Relaxed point defects in SnZn31Te32 (P-43m)

Each is one defect in a periodic cell, named by the atoms that it adds and removes. Nearby atoms may have rearranged, and its site needn't be the most stable one. Unless it was free, the lattice is the bulk crystal's, which may come from another functional.

One Te vacancy (SnTe31Zn31, charge +2), relaxed in r2SCAN+rVV10:
63
Lattice="12.2262 0 0 0 12.2262 0 0 0 12.2262" pbc="T T T"
Zn 0.003 6.142 0
Sn 0.352 0.366 0.365
Te 7.649 1.513 1.512
Te 10.662 4.585 1.47
Te 1.516 7.647 1.517
Te 7.641 7.642 1.511
Te 4.588 10.664 1.465
Te 10.673 10.672 1.495
Te 4.582 4.592 1.557
Zn 6.153 3.032 3.029
Zn 3.036 6.143 3.041
Zn 9.137 6.106 3.045
Zn 6.113 9.135 3.044
Zn 12.188 9.12 3.036
Zn 9.129 12.173 3.031
Zn 11.872 3.392 3.39
Zn 3.381 11.874 3.37
Te 10.662 1.472 4.583
Te 4.584 1.558 4.588
Te 1.543 4.609 4.608
Te 7.622 4.575 4.573
Te 4.567 7.635 4.576
Te 10.67 7.622 4.575
Te 1.466 10.671 4.583
Te 7.61 10.683 4.576
Zn 0.003 0.001 6.142
Zn 3.037 3.041 6.141
Zn 9.137 3.046 6.104
Zn 6.097 6.102 6.1
Zn 12.207 6.135 6.133
Zn 3.037 9.137 6.109
Zn 9.14 9.144 6.093
Zn 6.113 12.211 6.123
Te 1.517 1.518 7.645
Te 7.64 1.513 7.641
Te 4.567 4.577 7.633
Te 10.67 4.576 7.621
Te 7.62 7.627 7.625
Te 4.56 10.68 7.621
Te 10.673 10.682 7.606
Te 1.504 7.656 7.657
Zn 6.113 3.047 9.134
Zn 12.188 3.036 9.118
Zn 3.038 6.109 9.137
Zn 9.139 6.095 9.142
Zn 6.086 9.139 9.138
Zn 12.152 9.15 9.149
Zn 3.03 12.182 9.137
Zn 9.137 12.154 9.135
Te 4.588 1.468 10.663
Te 10.674 1.495 10.669
Te 1.466 4.584 10.67
Te 7.61 4.577 10.682
Te 4.56 7.622 10.679
Te 10.673 7.607 10.681
Te 1.482 10.692 10.691
Te 7.602 10.674 10.673
Zn 3.381 3.373 11.873
Zn 9.13 3.032 12.172
Zn 6.113 6.124 12.211
Zn 3.029 9.138 12.18
Zn 9.137 9.137 12.154
Zn 6.146 12.222 12.22

One Te vacancy (SnTe31Zn31, charge -2, atomic moments summing to 1.1 μB), relaxed in r2SCAN+rVV10:
63
Lattice="12.2262 0 0 0 12.2262 0 0 0 12.2262" pbc="T T T"
Zn 9.22 9.196 0.047
Sn 1.327 1.356 1.356
Te 7.643 1.499 1.499
Te 4.546 4.536 1.491
Te 10.623 4.577 1.501
Te 1.496 7.628 1.508
Te 7.611 7.622 1.492
Te 4.591 10.638 1.474
Te 10.761 10.764 1.453
Zn 3.039 -0.001 2.897
Zn 12.195 2.899 2.902
Zn 6.105 3.015 3.011
Zn 2.997 6.053 3.019
Zn 9.142 6.101 3.019
Zn 6.088 9.12 3.024
Zn 12.133 9.181 2.991
Zn 9.184 12.121 3.004
Te 4.549 1.496 4.536
Te 1.45 4.526 4.524
Te 1.493 10.698 4.527
Te 10.622 1.5 4.577
Te 7.606 4.565 4.562
Te 4.527 7.608 4.558
Te 10.671 7.616 4.57
Te 7.595 10.662 4.571
Zn 2.997 3.022 6.053
Zn 9.141 3.02 6.097
Zn -0.001 6.08 6.079
Zn 6.07 6.09 6.088
Zn 3.01 9.161 6.081
Zn 9.159 9.151 6.095
Zn 6.07 12.195 6.094
Zn 12.188 12.218 6.079
Te 1.498 1.508 7.627
Te 7.614 1.494 7.62
Te 4.528 4.56 7.608
Te 10.67 4.57 7.613
Te 1.484 7.641 7.64
Te 7.603 7.624 7.622
Te 4.53 10.679 7.633
Te 10.679 10.679 7.631
Zn 6.091 3.027 9.118
Zn 9.159 6.097 9.148
Zn 9.221 0.045 9.197
Zn 12.133 2.992 9.178
Zn 3.01 6.083 9.161
Zn 0.056 9.23 9.229
Zn 6.085 9.161 9.158
Zn 2.952 12.127 9.213
Te 4.591 1.477 10.634
Te 1.493 4.528 10.696
Te 7.598 4.573 10.662
Te 4.532 7.638 10.678
Te 10.678 7.633 10.677
Te 7.653 10.67 10.672
Te 10.761 1.454 10.762
Te 1.382 10.815 10.814
Zn 9.184 3.004 12.121
Zn 2.951 9.214 12.127
Zn 3.036 2.894 12.223
Zn 6.069 6.095 12.192
Zn 12.186 6.08 12.217
Zn 6.119 12.195 12.192

One Te vacancy (SnTe31Zn31, charge -1, atomic moments summing to 0.6 μB), relaxed in r2SCAN+rVV10:
63
Lattice="12.2262 0 0 0 12.2262 0 0 0 12.2262" pbc="T T T"
Zn 3.14 2.381 0.545
Sn 0.454 0.967 0.963
Te 7.634 1.512 1.509
Te 4.551 4.506 1.526
Te 10.614 4.625 1.494
Te 1.51 7.63 1.51
Te 7.612 7.655 1.5
Te 4.575 10.694 1.469
Te 10.732 10.753 1.537
Zn 3.122 0.5 2.431
Zn 12.081 2.882 2.874
Zn 3.005 6.045 3.02
Zn 6.054 9.151 3.035
Zn 6.149 3.073 3.067
Zn 9.152 6.154 3.054
Zn 0.027 9.214 3.053
Zn 9.13 12.171 3.063
Te 1.607 10.879 4.37
Te 4.559 1.528 4.51
Te 1.434 4.459 4.459
Te 10.614 1.499 4.62
Te 7.651 4.605 4.603
Te 4.521 7.611 4.558
Te 10.722 7.656 4.573
Te 7.585 10.663 4.59
Zn 3.006 3.021 6.044
Zn 2.997 9.231 6.007
Zn 0.038 12.196 6.041
Zn 0.022 6.058 6.056
Zn 6.068 6.105 6.104
Zn 9.172 9.155 6.103
Zn 6.056 12.207 6.094
Zn 9.149 3.054 6.154
Te 1.51 1.516 7.63
Te 4.521 4.56 7.609
Te 1.537 7.613 7.606
Te 7.616 7.636 7.632
Te 4.521 10.688 7.627
Te 10.73 10.683 7.608
Te 7.614 1.503 7.66
Te 10.719 4.577 7.652
Zn 6.064 9.152 9.147
Zn 6.052 3.037 9.153
Zn 0.024 3.061 9.214
Zn 2.993 6.008 9.226
Zn 9.17 6.108 9.151
Zn 0.065 9.181 9.173
Zn 2.976 12.155 9.213
Zn 9.234 12.202 9.17
Te 4.569 1.47 10.694
Te 7.586 4.591 10.66
Te 4.524 7.627 10.681
Te 10.73 7.616 10.677
Te 7.673 10.658 10.651
Te 10.736 1.539 10.755
Te 1.4 10.78 10.78
Te 1.608 4.376 10.867
Zn 2.98 9.211 12.15
Zn 9.131 3.063 12.169
Zn 0.039 6.041 12.182
Zn 6.051 6.088 12.203
Zn 9.227 9.171 12.198
Zn 6.147 12.172 12.165

One Te vacancy (SnTe31Zn31, charge -3, atomic moments summing to 0.6 μB), relaxed in r2SCAN+rVV10:
63
Lattice="12.2262 0 0 0 12.2262 0 0 0 12.2262" pbc="T T T"
Zn 9.166 9.139 0.024
Zn 3.053 2.565 0.587
Sn 0.951 1.009 1.046
Te 7.632 1.506 1.506
Te 10.674 4.555 1.516
Te 1.485 7.635 1.513
Te 7.571 7.602 1.499
Te 4.557 10.706 1.505
Te 10.684 10.684 1.457
Te 4.577 4.563 1.553
Zn 3.072 0.528 2.569
Zn 0.268 2.833 2.794
Zn 3.014 6.098 3.044
Zn 9.171 6.095 2.989
Zn 6.069 9.164 3.01
Zn 12.18 9.234 3.032
Zn 9.203 12.154 3.012
Zn 6.156 3.065 3.062
Te 10.685 1.526 4.539
Te 1.483 4.545 4.542
Te 1.566 10.801 4.451
Te 4.574 1.551 4.556
Te 7.659 4.597 4.598
Te 4.537 7.649 4.578
Te 10.685 7.626 4.555
Te 7.602 10.675 4.566
Zn 2.957 9.217 6.043
Zn 12.21 12.191 6.038
Zn 3.012 3.044 6.093
Zn 9.175 2.983 6.09
Zn 6.063 6.095 6.095
Zn 12.215 6.074 6.069
Zn 9.16 9.148 6.082
Zn 6.048 12.177 6.079
Te 1.486 1.517 7.635
Te 7.572 1.499 7.606
Te 4.537 4.574 7.646
Te 10.683 4.558 7.619
Te 1.499 7.609 7.607
Te 7.604 7.628 7.627
Te 4.509 10.689 7.638
Te 10.675 10.679 7.61
Zn 9.17 0.029 9.146
Zn 9.161 6.085 9.145
Zn 6.061 3.005 9.17
Zn 12.181 3.042 9.228
Zn 2.955 6.04 9.211
Zn 0.049 9.177 9.167
Zn 6.061 9.156 9.153
Zn 2.961 12.166 9.24
Te 4.534 1.52 10.722
Te 10.698 1.462 10.692
Te 7.603 4.566 10.671
Te 4.51 7.636 10.681
Te 10.678 7.617 10.669
Te 7.639 10.659 10.657
Te 1.564 4.455 10.796
Te 1.372 10.749 10.75
Zn 9.201 3.013 12.154
Zn 12.209 6.043 12.18
Zn 6.048 6.078 12.172
Zn 2.962 9.234 12.161
Zn 6.103 12.184 12.17

One Zn vacancy (SnTe32Zn30, charge -2), relaxed in r2SCAN+rVV10:
63
Lattice="12.2262 0 0 0 12.2262 0 0 0 12.2262" pbc="T T T"
Zn 3.027 9.2 0.012
Zn 6.016 6.088 0.068
Sn 12.028 0.376 0.367
Te 4.542 4.494 1.439
Te 7.684 1.503 1.502
Te 10.754 4.523 1.498
Te 1.559 7.576 1.514
Te 7.611 7.574 1.539
Te 4.61 10.698 1.531
Te 2.008 1.84 1.583
Te 10.518 10.349 1.711
Zn 0.167 2.992 3.023
Zn 6.103 3.096 2.97
Zn 3.173 6.028 3.005
Zn 9.208 6.043 3.009
Zn 3.072 0.023 3.061
Zn 0.06 9.023 3.103
Zn 6.121 9.146 3.052
Zn 9.143 12.153 3.062
Te 10.732 1.5 4.522
Te 4.631 1.536 4.593
Te 1.55 4.626 4.615
Te 7.644 4.567 4.557
Te 4.584 7.635 4.595
Te 10.687 7.581 4.605
Te 1.542 10.673 4.564
Te 7.592 10.692 4.635
Zn 6.062 0.005 6.148
Zn 9.186 3.02 6.051
Zn 3.087 3.058 6.101
Zn 0.017 6.129 6.135
Zn 6.115 6.082 6.106
Zn 9.165 9.141 6.096
Zn 3.069 9.168 6.129
Zn 0.029 12.224 6.089
Te 1.543 1.528 7.626
Te 7.604 1.547 7.601
Te 10.67 4.609 7.571
Te 7.622 7.642 7.647
Te 10.698 10.689 7.613
Te 4.584 4.596 7.661
Te 1.52 7.679 7.676
Te 4.54 10.715 7.692
Zn 0.08 3.216 9.077
Zn 9.105 12.203 9.074
Zn 6.06 2.987 9.219
Zn 2.989 6.075 9.213
Zn 9.155 6.081 9.158
Zn 0 9.213 9.217
Zn 6.087 9.167 9.183
Zn 3.105 0.082 9.274
Te 10.543 1.734 10.371
Te 1.613 4.482 10.729
Te 7.577 4.63 10.694
Te 10.701 7.606 10.68
Te 4.543 7.662 10.705
Te 7.642 10.696 10.697
Te 4.504 1.641 10.809
Te 1.454 10.797 10.787
Zn 6.07 0.059 12.145
Zn 0.068 6.024 12.125
Zn 9.144 3.086 12.157
Zn 9.094 9.045 12.181

One Sn vacancy (Te32Zn31, charge -2), relaxed in r2SCAN+rVV10:
63
Lattice="12.2262 0 0 0 12.2262 0 0 0 12.2262" pbc="T T T"
Zn 3.02 2.999 0.071
Zn 9.228 9.205 0.07
Te 1.463 1.437 1.435
Te 10.789 10.762 1.436
Te 7.67 1.514 1.512
Te 4.596 4.581 1.523
Te 10.712 4.555 1.512
Te 1.526 7.648 1.524
Te 7.644 7.63 1.522
Te 4.574 10.698 1.522
Zn 3.02 0.071 2.996
Zn 0.102 2.995 2.989
Zn 6.142 3.029 3.026
Zn 3.057 6.111 3.034
Zn 9.197 6.085 3.024
Zn 6.116 9.172 3.033
Zn 12.155 9.205 2.997
Zn 9.237 12.134 2.99
Te 4.596 1.524 4.578
Te 10.717 1.517 4.553
Te 1.532 4.585 4.584
Te 7.652 4.576 4.573
Te 4.584 7.645 4.584
Te 10.701 7.628 4.579
Te 1.53 10.696 4.557
Te 7.644 10.699 4.58
Zn 3.056 3.033 6.109
Zn 9.198 3.028 6.082
Zn 0.013 6.116 6.116
Zn 6.123 6.103 6.101
Zn 3.043 9.181 6.108
Zn 9.19 9.17 6.107
Zn 0.011 12.215 6.1
Zn 6.108 12.21 6.114
Te 1.527 1.524 7.649
Te 7.645 1.524 7.626
Te 4.582 4.584 7.642
Te 10.702 4.578 7.629
Te 7.641 7.644 7.642
Te 10.699 10.698 7.647
Te 1.518 7.66 7.659
Te 4.565 10.705 7.658
Zn 9.226 0.071 9.203
Zn 6.116 3.034 9.168
Zn 12.156 2.996 9.206
Zn 3.043 6.109 9.179
Zn 9.191 6.109 9.168
Zn 0.076 9.244 9.241
Zn 6.116 9.181 9.179
Zn 2.984 12.148 9.243
Te 4.575 1.526 10.698
Te 1.53 4.558 10.694
Te 7.642 4.583 10.693
Te 4.565 7.658 10.705
Te 10.7 7.65 10.697
Te 7.668 10.695 10.694
Te 10.785 1.437 10.76
Te 1.408 10.817 10.816
Zn 9.234 2.992 12.129
Zn 2.98 9.24 12.148
Zn 0.009 6.1 12.212
Zn 6.109 6.117 12.208
Zn 6.124 12.214 12.212

One interstitial Te atom (SnTe33Zn31, charge -2), loosely relaxed in r2SCAN+rVV10:
65
Lattice="12.2262 0 0 0 12.2262 0 0 0 12.2262" pbc="T T T"
Zn 6.052 0.087 0.032
Zn 9.339 2.784 0.055
Te 10.297 0.148 0.924
Sn 0.525 11.189 1.223
Te 7.286 7.499 1.338
Te 4.474 4.606 1.466
Te 10.68 4.612 1.505
Te 1.594 7.569 1.495
Te 4.51 10.744 1.503
Te 1.648 1.706 1.578
Te 7.367 1.724 1.596
Te 10.161 9.189 2.007
Zn 9.497 6.674 2.706
Zn 6.054 9.151 2.955
Zn 3.137 0.15 3.087
Zn 9.027 0.079 3.119
Zn 12.183 3.09 3.064
Zn 6.052 3.322 3.12
Zn 3.071 6.106 3.06
Zn 0.214 8.998 3.258
Te 7.725 4.825 4.445
Te 4.671 1.613 4.605
Te 10.651 1.603 4.64
Te 1.556 4.587 4.604
Te 4.544 7.689 4.584
Te 7.603 10.641 4.562
Te 1.577 10.804 4.65
Te 10.887 7.545 4.892
Zn 9.077 3.195 6
Zn 12.184 0.074 6.135
Zn 3.117 3.084 6.092
Zn 6.154 6.155 6.05
Zn 3.077 9.221 6.14
Zn 9.207 9.153 6.107
Zn 6.139 12.215 6.062
Zn 0.158 6.039 6.285
Te 7.601 1.597 7.526
Te 1.559 1.597 7.585
Te 4.609 4.652 7.603
Te 10.621 4.654 7.561
Te 7.606 7.702 7.645
Te 4.572 10.772 7.639
Te 10.653 10.757 7.626
Te 1.565 7.721 7.689
Zn 0.018 3.233 8.96
Zn 9.191 0.195 9.086
Zn 6.136 3.102 9.112
Zn 9.094 6.089 9.134
Zn 3.094 6.175 9.134
Zn 12.158 9.204 9.149
Zn 3.02 0.065 9.152
Zn 6.139 9.291 9.156
Te 10.824 1.703 10.368
Te 4.568 1.58 10.636
Te 1.52 4.671 10.61
Te 10.642 7.617 10.601
Te 4.595 7.702 10.609
Te 7.67 4.513 10.688
Te 1.481 10.73 10.651
Te 7.621 10.866 10.652
Zn 5.945 5.954 12.017
Zn 8.91 9.053 12.015
Zn 3.033 3.122 12.108
Zn 3.039 9.162 12.133
Zn 12.18 6.124 12.193

One interstitial Te atom (SnTe33Zn31, charge -1, atomic moments summing to 0.6 μB), loosely relaxed in r2SCAN+rVV10:
65
Lattice="12.2262 0 0 0 12.2262 0 0 0 12.2262" pbc="T T T"
Zn 6.091 0.069 0.003
Te 10.336 11.997 0.66
Sn 0.663 11.19 1.183
Te 7.297 7.493 1.43
Te 7.482 1.74 1.508
Te 4.482 4.568 1.499
Te 10.648 4.659 1.51
Te 1.621 7.585 1.485
Te 4.534 10.769 1.509
Te 1.626 1.707 1.579
Te 10.123 9.277 2.115
Zn 9.316 6.492 2.913
Zn 9.117 0.14 2.96
Zn 12.186 3.139 3.049
Zn 6.067 9.208 3.012
Zn 3.14 0.153 3.107
Zn 6.094 3.24 3.088
Zn 3.086 6.115 3.067
Zn 0.221 8.998 3.228
Te 7.709 4.755 4.49
Te 7.629 10.75 4.529
Te 4.671 1.618 4.622
Te 10.687 1.57 4.557
Te 1.538 4.611 4.595
Te 4.556 7.695 4.591
Te 1.585 10.781 4.651
Te 10.845 7.544 4.87
Zn 9.112 3.12 6.003
Zn 6.147 0.003 6.09
Zn 12.193 0.051 6.118
Zn 3.072 3.083 6.091
Zn 6.14 6.154 6.061
Zn 9.196 9.228 6.073
Zn 3.066 9.2 6.152
Zn 0.116 6.028 6.282
Te 1.525 1.588 7.605
Te 7.635 1.577 7.574
Te 4.582 4.649 7.595
Te 10.63 4.597 7.585
Te 7.623 7.724 7.598
Te 4.571 10.76 7.626
Te 10.657 10.783 7.649
Te 1.538 7.707 7.685
Zn 3.054 0.077 9.129
Zn 6.111 3.089 9.086
Zn 0.024 3.204 9.05
Zn 3.08 6.175 9.131
Zn 9.139 6.155 9.087
Zn 6.116 9.258 9.123
Zn 9.196 0.172 9.178
Zn 12.168 9.22 9.151
Te 10.722 1.79 10.539
Te 4.586 1.576 10.642
Te 1.536 4.665 10.638
Te 7.576 4.653 10.609
Te 10.674 7.629 10.628
Te 4.596 7.689 10.606
Te 1.543 10.727 10.624
Te 7.603 10.777 10.649
Zn 3.047 3.105 12.111
Zn 9.118 3.141 12.128
Zn 5.903 6 12.1
Zn 8.913 8.96 12.065
Zn 3.091 9.168 12.127
Zn 12.206 6.129 12.212

One interstitial Sn atom (Sn2Te32Zn31, charge +4), loosely relaxed in r2SCAN+rVV10:
65
Lattice="12.2262 0 0 0 12.2262 0 0 0 12.2262" pbc="T T T"
Zn 3.126 9.101 0.051
Te 7.475 1.413 1.402
Te 10.823 4.753 1.414
Te 4.566 4.613 1.51
Te 1.557 7.647 1.54
Te 7.617 7.662 1.511
Te 4.581 10.67 1.539
Te 1.607 1.594 1.592
Te 10.635 10.621 1.592
Zn 0.054 3.106 3.12
Zn 5.969 3.069 3.066
Sn 9.142 3.082 3.086
Zn 3.07 6.108 3.066
Zn 9.157 6.257 3.07
Zn 0.068 9.111 3.108
Zn 6.122 9.158 3.066
Zn 3.119 12.16 3.105
Zn 9.108 12.173 3.104
Te 4.568 1.512 4.611
Te 1.55 4.609 4.61
Te 4.563 7.667 4.57
Te 10.715 7.662 4.611
Te 1.554 10.676 4.581
Te 7.619 10.681 4.609
Te 7.495 4.73 4.733
Te 10.817 1.403 4.753
Zn 3.073 3.066 6.108
Zn 0.017 6.127 6.126
Zn 3.069 9.162 6.12
Zn 9.164 9.16 6.106
Zn 6.1 12.211 6.128
Zn 9.16 3.071 6.259
Zn 5.931 6.297 6.297
Zn 0.176 12.055 6.284
Te 1.559 1.54 7.646
Te 1.551 7.639 7.637
Te 4.59 10.679 7.639
Te 10.691 10.672 7.648
Te 7.617 1.512 7.66
Te 4.564 4.571 7.669
Te 10.717 4.613 7.662
Te 7.659 7.667 7.664
Zn 3.128 0.053 9.101
Zn 0.069 3.107 9.109
Zn 12.178 9.101 9.101
Zn 9.121 12.16 9.109
Zn 6.123 3.065 9.16
Zn 3.069 6.12 9.161
Zn 9.163 6.11 9.158
Zn 6.11 9.16 9.158
Te 10.637 1.593 10.621
Te 1.638 10.593 10.591
Te 4.582 1.539 10.671
Te 1.553 4.581 10.675
Te 7.62 4.611 10.679
Te 4.591 7.641 10.677
Te 10.691 7.648 10.673
Te 7.647 10.676 10.673
Zn 0.172 6.281 12.059
Zn 5.944 12.053 12.055
Zn 3.119 3.108 12.158
Zn 9.123 3.121 12.172
Zn 6.101 6.129 12.21
Zn 9.121 9.111 12.158
Sn 0.041 12.189 12.187

One interstitial Sn atom (Sn2Te32Zn31, charge +2), loosely relaxed in r2SCAN+rVV10:
65
Lattice="12.2262 0 0 0 12.2262 0 0 0 12.2262" pbc="T T T"
Zn 6.082 6.148 0.04
Zn 3.139 9.093 0.09
Sn 10.755 1.483 1.457
Te 7.578 1.554 1.547
Te 4.603 4.631 1.556
Te 10.679 4.657 1.554
Te 1.511 7.646 1.556
Te 7.599 7.626 1.556
Te 4.582 10.722 1.555
Te 1.787 1.726 1.731
Te 10.507 10.445 1.725
Zn 6.082 3.117 3.117
Zn 3.078 6.147 3.065
Zn 9.109 6.149 3.122
Zn 6.081 9.153 3.063
Zn 0.124 3.216 3.227
Zn 0.033 9.097 3.169
Zn 9.009 12.104 3.218
Zn 3.131 12.195 3.173
Te 4.604 1.555 4.632
Te 7.602 4.624 4.627
Te 10.675 7.626 4.631
Te 4.565 7.666 4.608
Te 1.525 10.701 4.612
Te 10.679 1.549 4.652
Te 1.589 4.687 4.687
Te 7.542 10.638 4.686
Zn 6.089 0.037 6.139
Zn 3.077 3.063 6.147
Zn 9.115 3.115 6.144
Zn 12.192 6.141 6.14
Zn 3.051 9.175 6.143
Zn 9.165 9.153 6.146
Zn 0.029 12.203 6.148
Zn 6.076 6.153 6.153
Te 1.51 1.556 7.648
Te 7.597 1.556 7.622
Te 10.674 4.632 7.623
Te 1.512 7.627 7.628
Te 4.601 10.715 7.625
Te 10.673 10.72 7.646
Te 4.564 4.607 7.665
Te 7.621 7.667 7.663
Zn 3.14 0.086 9.091
Zn 0.031 3.171 9.097
Zn 9.164 6.148 9.148
Zn 12.141 9.091 9.09
Zn 9.057 12.197 9.096
Zn 6.082 3.062 9.151
Zn 3.052 6.142 9.177
Zn 6.086 9.177 9.176
Te 10.486 1.742 10.435
Te 1.824 10.405 10.406
Te 7.534 4.696 10.638
Te 4.581 1.556 10.72
Te 1.527 4.609 10.702
Te 4.598 7.632 10.715
Te 10.672 7.646 10.718
Te 7.62 10.702 10.703
Sn 0.208 12.023 12.012
Zn 9.002 3.237 12.102
Zn 3.13 3.168 12.2
Zn 0.029 6.148 12.2
Zn 9.062 9.098 12.2
Zn 6.084 12.202 12.199

One interstitial Sn atom (Sn2Te32Zn31, charge +3, atomic moments summing to 0.7 μB), loosely relaxed in r2SCAN+rVV10:
65
Lattice="12.2262 0 0 0 12.2262 0 0 0 12.2262" pbc="T T T"
Zn 3.114 9.115 0.03
Te 7.486 1.4 1.398
Te 10.829 4.745 1.401
Te 4.588 4.626 1.517
Te 7.603 7.64 1.518
Te 1.561 7.653 1.546
Te 4.578 10.667 1.544
Te 1.718 1.654 1.654
Te 10.575 10.513 1.651
Zn 0.103 3.109 3.111
Zn 5.982 3.06 3.058
Sn 9.16 3.068 3.069
Zn 3.07 6.106 3.065
Zn 9.166 6.244 3.06
Zn 0.043 9.099 3.118
Zn 6.124 9.159 3.064
Zn 9.119 12.127 3.107
Zn 3.131 12.183 3.118
Te 4.589 1.517 4.625
Te 1.552 4.627 4.627
Te 10.709 7.64 4.624
Te 4.56 7.671 4.573
Te 1.555 10.674 4.575
Te 7.603 10.678 4.626
Te 10.829 1.4 4.744
Te 7.502 4.725 4.724
Zn 3.072 3.064 6.105
Zn 0.015 6.13 6.13
Zn 3.062 9.167 6.127
Zn 9.165 9.159 6.104
Zn 6.098 12.212 6.131
Zn 9.166 3.062 6.245
Zn 5.936 6.293 6.292
Zn 0.178 12.054 6.29
Te 7.603 1.518 7.64
Te 10.71 4.626 7.639
Te 1.543 7.635 7.635
Te 4.593 10.685 7.635
Te 1.562 1.546 7.652
Te 4.561 4.573 7.67
Te 7.656 7.67 7.668
Te 10.685 10.669 7.65
Zn 3.115 0.031 9.116
Zn 0.043 3.118 9.097
Zn 12.197 9.114 9.114
Zn 9.109 12.183 9.097
Zn 6.125 3.065 9.16
Zn 3.063 6.127 9.165
Zn 9.165 6.106 9.158
Zn 6.102 9.166 9.164
Te 10.575 1.651 10.512
Te 1.652 10.575 10.575
Te 4.579 1.545 10.669
Te 1.554 4.576 10.673
Te 7.604 4.628 10.677
Te 4.593 7.636 10.684
Te 10.684 7.651 10.669
Te 7.652 10.673 10.673
Zn 9.122 3.111 12.126
Zn 0.177 6.291 12.054
Zn 5.94 12.052 12.054
Zn 3.131 3.119 12.182
Zn 6.098 6.131 12.211
Zn 9.11 9.098 12.183
Sn 0.008 12.223 12.223

One interstitial Sn atom (Sn2Te32Zn31, charge +1, atomic moments summing to 0.6 μB), relaxed in r2SCAN+rVV10:
65
Lattice="12.2262 0 0 0 12.2262 0 0 0 12.2262" pbc="T T T"
Zn 6.106 6.124 0.028
Zn 3.135 9.097 0.061
Te 7.513 1.527 1.526
Sn 10.753 1.479 1.47
Te 10.701 4.719 1.527
Te 4.603 4.64 1.557
Te 7.589 7.626 1.559
Te 1.524 7.67 1.561
Te 4.561 10.707 1.561
Te 1.791 1.731 1.735
Te 10.503 10.44 1.728
Zn 6.077 3.103 3.102
Zn 3.07 6.15 3.065
Zn 9.123 6.151 3.105
Zn 6.08 9.161 3.065
Zn 0.067 3.201 3.204
Zn 0.026 9.104 3.174
Zn 3.124 12.202 3.175
Zn 9.03 12.16 3.201
Te 4.602 1.558 4.638
Te 7.619 4.607 4.607
Te 10.671 7.626 4.639
Te 4.569 7.663 4.613
Te 1.516 10.711 4.632
Te 10.701 1.527 4.718
Te 1.578 4.661 4.66
Te 7.568 10.652 4.661
Zn 6.106 0.03 6.121
Zn 3.069 3.065 6.149
Zn 6.095 6.135 6.134
Zn 12.201 6.124 6.12
Zn 3.05 9.178 6.149
Zn 9.163 9.16 6.148
Zn 9.125 3.105 6.15
Zn 0.025 12.205 6.206
Te 7.588 1.559 7.624
Te 10.671 4.642 7.623
Te 1.508 7.607 7.607
Te 4.622 10.721 7.605
Te 1.524 1.561 7.672
Te 4.567 4.614 7.66
Te 7.615 7.664 7.661
Te 10.667 10.706 7.671
Zn 3.133 0.058 9.098
Zn 0.025 3.176 9.102
Zn 12.171 9.099 9.098
Zn 9.054 12.205 9.102
Zn 6.078 3.066 9.159
Zn 3.051 6.148 9.177
Zn 9.163 6.151 9.157
Zn 6.079 9.178 9.178
Te 1.912 10.317 10.321
Te 10.484 1.746 10.429
Te 7.566 4.664 10.648
Te 4.558 1.561 10.706
Te 1.518 4.628 10.711
Te 4.621 7.607 10.719
Te 10.667 7.672 10.705
Te 7.601 10.71 10.711
Sn 0.17 12.066 12.041
Zn 3.124 3.171 12.206
Zn 9.022 3.209 12.162
Zn 0.026 6.204 12.202
Zn 9.057 9.104 12.207
Zn 6.027 12.203 12.2

Te in place of one Zn atom (SnTe33Zn30, charge +4), loosely relaxed in r2SCAN+rVV10:
64
Lattice="12.2262 0 0 0 12.2262 0 0 0 12.2262" pbc="T T T"
Te 6.097 0.019 0.018
Zn 9.201 3.209 0.009
Zn 6.118 6.091 0.002
Zn 12.22 6.115 0.012
Zn 3.033 9.006 0.002
Zn 9.186 9.04 0.03
Te 4.587 4.585 1.532
Te 7.637 7.608 1.543
Te 1.588 1.606 1.61
Te 10.716 4.628 1.561
Te 1.507 7.597 1.556
Te 10.637 10.636 1.627
Te 7.847 1.714 1.715
Te 4.432 10.456 1.711
Zn 6.069 3.131 3.132
Zn 12.176 3.125 3.124
Zn 3.062 6.088 3.068
Zn 9.17 6.113 3.09
Zn 0.065 9.089 3.141
Zn 9.201 0.007 3.21
Zn 6.187 9.055 3.161
Zn 3.055 12.194 3.17
Te 4.588 1.53 4.589
Te 10.715 1.561 4.628
Te 1.535 4.591 4.592
Te 7.641 4.614 4.615
Te 4.56 7.616 4.602
Te 10.687 7.637 4.603
Te 1.503 10.689 4.626
Te 7.645 10.681 4.605
Zn 6.119 0 6.094
Zn 12.219 0.013 6.116
Zn 3.064 3.067 6.089
Zn 9.171 3.091 6.113
Zn 6.094 6.122 6.122
Zn 12.222 6.105 6.108
Zn 3.047 9.139 6.107
Zn 9.171 9.146 6.117
Te 7.639 1.543 7.609
Te 1.507 1.555 7.599
Te 4.56 4.602 7.616
Te 10.687 4.601 7.64
Te 1.53 7.627 7.63
Te 7.643 7.639 7.64
Te 4.584 10.685 7.6
Te 10.702 10.689 7.625
Zn 3.033 0.001 9.005
Zn 9.187 0.028 9.042
Zn 0.066 3.14 9.09
Zn 6.187 3.16 9.055
Zn 3.047 6.105 9.142
Zn 9.17 6.116 9.146
Zn 6.013 9.081 9.083
Zn 12.163 9.089 9.091
Te 4.432 1.711 10.457
Te 10.637 1.627 10.637
Te 1.62 10.592 10.592
Te 7.739 10.574 10.575
Te 1.505 4.623 10.691
Te 7.644 4.603 10.683
Te 4.584 7.599 10.688
Te 10.7 7.623 10.69
Zn 3.054 3.166 12.198
Sn 0.033 12.198 12.201
